Relaxed crystal structures

Sn2O3 (R-3), relaxed in rev-vdW-DF2:
{"group": "R-3", "cell": {"a": 5.387, "c": 20.714}, "sites": [["Sn", "6c", 0, 0, 0.1067], ["Sn", "6c", 0, 0, 0.3333], ["O", "18f", 0.0004, 0.3498, 0.0545]]}

TiSn27O42 (R3), relaxed in rev-vdW-DF2:
{"group": "R3", "cell": {"a": 14.198, "c": 20.765}, "sites": [["Ti", "3a", 0, 0, 0.667], ["Sn", "3a", 0, 0, 0.3327], ["Sn", "3a", 0, 0, 0.1069], ["Sn", "3a", 0, 0, 0.8935], ["Sn", "9b", 0.1422, 0.4284, 0.1065], ["Sn", "9b", 0.4317, 0.2854, 0.1065], ["Sn", "9b", 0.1418, 0.4284, 0.8933], ["Sn", "9b", 0.4325, 0.2874, 0.8937], ["Sn", "9b", 0.1459, 0.4322, 0.3333], ["Sn", "9b", 0.4285, 0.2862, 0.3334], ["Sn", "9b", 0.1422, 0.4277, 0.6671], ["Sn", "9b", 0.4278, 0.2851, 0.6664], ["O", "9b", 0.0503, 0.1504, 0.0548], ["O", "9b", 0.1926, 0.5779, 0.0539], ["O", "9b", 0.3383, 0.0092, 0.0548], ["O", "9b", 0.479, 0.4344, 0.0544], ["O", "9b", 0.6211, 0.8639, 0.0543], ["O", "9b", 0.7585, 0.2937, 0.0526], ["O", "9b", 0.9065, 0.72, 0.0548], ["O", "9b", 0.9495, 0.85, 0.9459], ["O", "9b", 0.7997, 0.418, 0.9475], ["O", "9b", 0.6646, 0.9942, 0.9454], ["O", "9b", 0.5223, 0.5627, 0.9453], ["O", "9b", 0.3798, 0.1372, 0.9458], ["O", "9b", 0.2353, 0.7071, 0.945], ["O", "9b", 0.0927, 0.2792, 0.9459]]}

Sn28O41Se (P1), relaxed in rev-vdW-DF2:
{"group": "P1", "cell": {"a": 14.304, "b": 14.309, "c": 10.632, "alpha": 89.54, "beta": 49.61, "gamma": 119.95}, "sites": [["Se", "1a", 0.8602, 0.0571, 0.3052], ["Sn", "1a", 0.7489, 0.8211, 0.3579], ["Sn", "1a", 0.9388, 0.3284, 0.3214], ["Sn", "1a", 0.0832, 0.7517, 0.3119], ["Sn", "1a", 0.2328, 0.1863, 0.3174], ["Sn", "1a", 0.3703, 0.6098, 0.3123], ["Sn", "1a", 0.5005, 0.0388, 0.3193], ["Sn", "1a", 0.6542, 0.4683, 0.3112], ["Sn", "1a", 0.1951, 0.1035, 0.7019], ["Sn", "1a", 0.3341, 0.5177, 0.6977], ["Sn", "1a", 0.4873, 0.9624, 0.6839], ["Sn", "1a", 0.6271, 0.3853, 0.6875], ["Sn", "1a", 0.7793, 0.8213, 0.6825], ["Sn", "1a", 0.9188, 0.244, 0.6903], ["Sn", "1a", 0.0651, 0.6746, 0.6793], ["Sn", "1a", 0.1828, 0.2345, 0.0223], ["Sn", "1a", 0.3366, 0.6683, -0.0051], ["Sn", "1a", 0.4782, 0.0954, -0.0039], ["Sn", "1a", 0.6245, 0.5252, -0.008], ["Sn", "1a", 0.7533, 0.9475, 0.0126], ["Sn", "1a", 0.9032, 0.3813, 0.0018], ["Sn", "1a", 0.0511, 0.8095, -0.0052], ["Sn", "1a", 0.2303, 0.0427, 0.0124], ["Sn", "1a", 0.3853, 0.4796, -0.0021], ["Sn", "1a", 0.5264, 0.9055, -0.0046], ["Sn", "1a", 0.67, 0.3337, -0.0052], ["Sn", "1a", 0.8116, 0.7617, -0.0059], ["Sn", "1a", 0.931, 0.1816, 0.0293], ["Sn", "1a", 0.0992, 0.62, -0.0051], ["O", "1a", 0.0913, 0.5281, 0.1592], ["O", "1a", 0.2321, 0.9518, 0.1627], ["O", "1a", 0.38, 0.3855, 0.157], ["O", "1a", 0.514, 0.8085, 0.1619], ["O", "1a", 0.6595, 0.241, 0.1613], ["O", "1a", 0.8035, 0.6701, 0.1613], ["O", "1a", 0.7317, 0.8335, 0.1716], ["O", "1a", 0.8811, 0.2789, 0.1725], ["O", "1a", 0.0365, 0.7048, 0.1544], ["O", "1a", 0.1835, 0.1344, 0.1665], ["O", "1a", 0.3241, 0.5664, 0.1553], ["O", "1a", 0.4599, 0.989, 0.1582], ["O", "1a", 0.6085, 0.4207, 0.1536], ["O", "1a", 0.9901, 0.8855, 0.1712], ["O", "1a", 0.1422, 0.3322, 0.1679], ["O", "1a", 0.285, 0.7559, 0.1546], ["O", "1a", 0.4282, 0.1828, 0.1583], ["O", "1a", 0.571, 0.6112, 0.1536], ["O", "1a", 0.694, 0.0348, 0.1712], ["O", "1a", 0.8558, 0.4731, 0.1551], ["O", "1a", 0.0524, 0.9035, 0.8415], ["O", "1a", 0.9147, 0.4742, 0.8334], ["O", "1a", 0.7689, 0.0439, 0.8407], ["O", "1a", 0.6311, 0.6197, 0.8313], ["O", "1a", 0.4797, 0.1859, 0.8396], ["O", "1a", 0.3444, 0.761, 0.8313], ["O", "1a", 0.1769, 0.3175, 0.8675], ["O", "1a", 0.2343, 0.1444, 0.8661], ["O", "1a", 0.1148, 0.7253, 0.8333], ["O", "1a", 0.9629, 0.2904, 0.851], ["O", "1a", 0.8263, 0.8694, 0.8393], ["O", "1a", 0.6847, 0.4378, 0.8343], ["O", "1a", 0.5425, 0.0109, 0.8344], ["O", "1a", 0.3947, 0.5791, 0.8398], ["O", "1a", -0.0114, 0.0939, 0.8704], ["O", "1a", 0.8665, 0.6756, 0.8328], ["O", "1a", 0.7203, 0.2446, 0.8372], ["O", "1a", 0.5792, 0.8186, 0.8335], ["O", "1a", 0.4281, 0.386, 0.8446], ["O", "1a", 0.287, 0.9623, 0.8414], ["O", "1a", 0.1468, 0.5297, 0.8389]]}

Sn3WO6 (R3), relaxed in rev-vdW-DF2:
{"group": "R3", "cell": {"a": 5.61, "c": 19.276}, "sites": [["W", "3a", 0, 0, 0.6667], ["Sn", "3a", 0, 0, 0.3381], ["Sn", "3a", 0, 0, 0.1119], ["Sn", "3a", 0, 0, 0.8912], ["O", "9b", 0.9398, 0.3073, 0.058], ["O", "9b", 0.9475, 0.6292, 0.9448]]}

CdSn27O42 (R3), relaxed in rev-vdW-DF2:
{"group": "R3", "cell": {"a": 14.304, "c": 20.389}, "sites": [["Cd", "3a", 0, 0, 0.0765], ["Sn", "3a", 0, 0, 0.3294], ["Sn", "3a", 0, 0, 0.6649], ["Sn", "3a", 0, 0, 0.8963], ["Sn", "9b", 0.1447, 0.4321, 0.1076], ["Sn", "9b", 0.4328, 0.2887, 0.1077], ["Sn", "9b", 0.141, 0.4242, 0.8911], ["Sn", "9b", 0.4261, 0.2839, 0.8923], ["Sn", "9b", 0.1437, 0.4288, 0.3319], ["Sn", "9b", 0.4259, 0.284, 0.3377], ["Sn", "9b", 0.1403, 0.4269, 0.6714], ["Sn", "9b", 0.429, 0.2849, 0.664], ["O", "9b", 0.0564, 0.1686, 0.065], ["O", "9b", 0.1938, 0.5781, 0.0518], ["O", "9b", 0.3406, 0.0073, 0.0561], ["O", "9b", 0.4779, 0.4349, 0.053], ["O", "9b", 0.6155, 0.862, 0.0551], ["O", "9b", 0.7642, 0.2935, 0.0539], ["O", "9b", 0.9065, 0.7188, 0.0577], ["O", "9b", 0.9526, 0.8584, 0.9558], ["O", "9b", 0.8069, 0.4217, 0.9431], ["O", "9b", 0.6666, 0.9927, 0.9451], ["O", "9b", 0.5221, 0.564, 0.9424], ["O", "9b", 0.376, 0.1349, 0.9459], ["O", "9b", 0.2349, 0.7063, 0.9409], ["O", "9b", 0.092, 0.2769, 0.9469]]}

CdSn23O36 (P1), relaxed in rev-vdW-DF2:
{"group": "P1", "cell": {"a": 9.376, "b": 9.375, "c": 13.929, "alpha": 83.54, "beta": 83.57, "gamma": 120}, "sites": [["Cd", "1a", 0.9626, 0.9627, 0.1139], ["Sn", "1a", 0.2801, 0.6135, 0.1612], ["Sn", "1a", 0.6138, 0.2806, 0.1601], ["Sn", "1a", 0.055, 0.0553, 0.8364], ["Sn", "1a", 0.3885, 0.722, 0.8362], ["Sn", "1a", 0.7213, 0.3882, 0.8375], ["Sn", "1a", 0.3344, 0.3364, 0], ["Sn", "1a", 0.6648, -0.0011, 0], ["Sn", "1a", 0.0023, 0.6668, 0], ["Sn", "1a", 0.3343, -0.001, -0.0001], ["Sn", "1a", 0.6651, 0.6669, -0.0001], ["Sn", "1a", 0.0022, 0.3362, -0.0001], ["Sn", "1a", 0.5023, 0.1692, 0.4926], ["Sn", "1a", 0.8355, 0.8357, 0.4928], ["Sn", "1a", 0.1686, 0.5023, 0.4935], ["Sn", "1a", 0.5022, 0.8357, 0.4928], ["Sn", "1a", 0.8358, 0.5026, 0.4925], ["Sn", "1a", 0.1688, 0.1692, 0.4927], ["Sn", "1a", 0.1147, 0.7817, 0.6545], ["Sn", "1a", 0.4484, 0.4484, 0.6545], ["Sn", "1a", 0.7818, 0.1153, 0.6545], ["Sn", "1a", 0.2223, 0.8897, 0.3308], ["Sn", "1a", 0.5565, 0.5571, 0.3308], ["Sn", "1a", 0.8898, 0.2227, 0.3308], ["O", "1a", 0.0999, 0.229, 0.0897], ["O", "1a", 0.7125, 0.8418, 0.0896], ["O", "1a", 0.0997, 0.8415, 0.0897], ["O", "1a", 0.4229, 0.8726, 0.0816], ["O", "1a", 0.0741, 0.5238, 0.0816], ["O", "1a", 0.423, 0.5238, 0.0816], ["O", "1a", 0.7566, 0.5391, 0.0802], ["O", "1a", 0.4085, 0.1915, 0.0803], ["O", "1a", 0.7562, 0.191, 0.0802], ["O", "1a", 0.9144, 0.8033, 0.9236], ["O", "1a", 0.2488, 0.1375, 0.9237], ["O", "1a", 0.9146, 0.1377, 0.9236], ["O", "1a", 0.245, 0.4614, 0.914], ["O", "1a", 0.5971, 0.8131, 0.9141], ["O", "1a", 0.2454, 0.8135, 0.914], ["O", "1a", 0.578, 0.128, 0.9155], ["O", "1a", 0.9296, 0.4791, 0.9154], ["O", "1a", 0.5785, 0.4795, 0.9155], ["O", "1a", 0.2579, 0.0411, 0.5754], ["O", "1a", 0.9081, 0.6918, 0.5755], ["O", "1a", 0.2579, 0.6913, 0.5763], ["O", "1a", 0.5914, 0.7078, 0.5757], ["O", "1a", 0.2408, 0.3577, 0.5762], ["O", "1a", 0.5912, 0.3585, 0.5753], ["O", "1a", 0.9244, 0.3749, 0.5761], ["O", "1a", 0.5754, 0.0253, 0.5754], ["O", "1a", 0.9242, 0.0245, 0.5757], ["O", "1a", 0.0799, 0.6302, 0.4106], ["O", "1a", 0.4295, 0.9796, 0.4103], ["O", "1a", 0.0791, 0.9812, 0.4091], ["O", "1a", 0.4129, 0.2969, 0.4103], ["O", "1a", 0.7651, 0.6481, 0.409], ["O", "1a", 0.4128, 0.6463, 0.4108], ["O", "1a", 0.7459, 0.9619, 0.4092], ["O", "1a", 0.096, 0.3132, 0.4107], ["O", "1a", 0.7468, 0.3135, 0.4101]]}
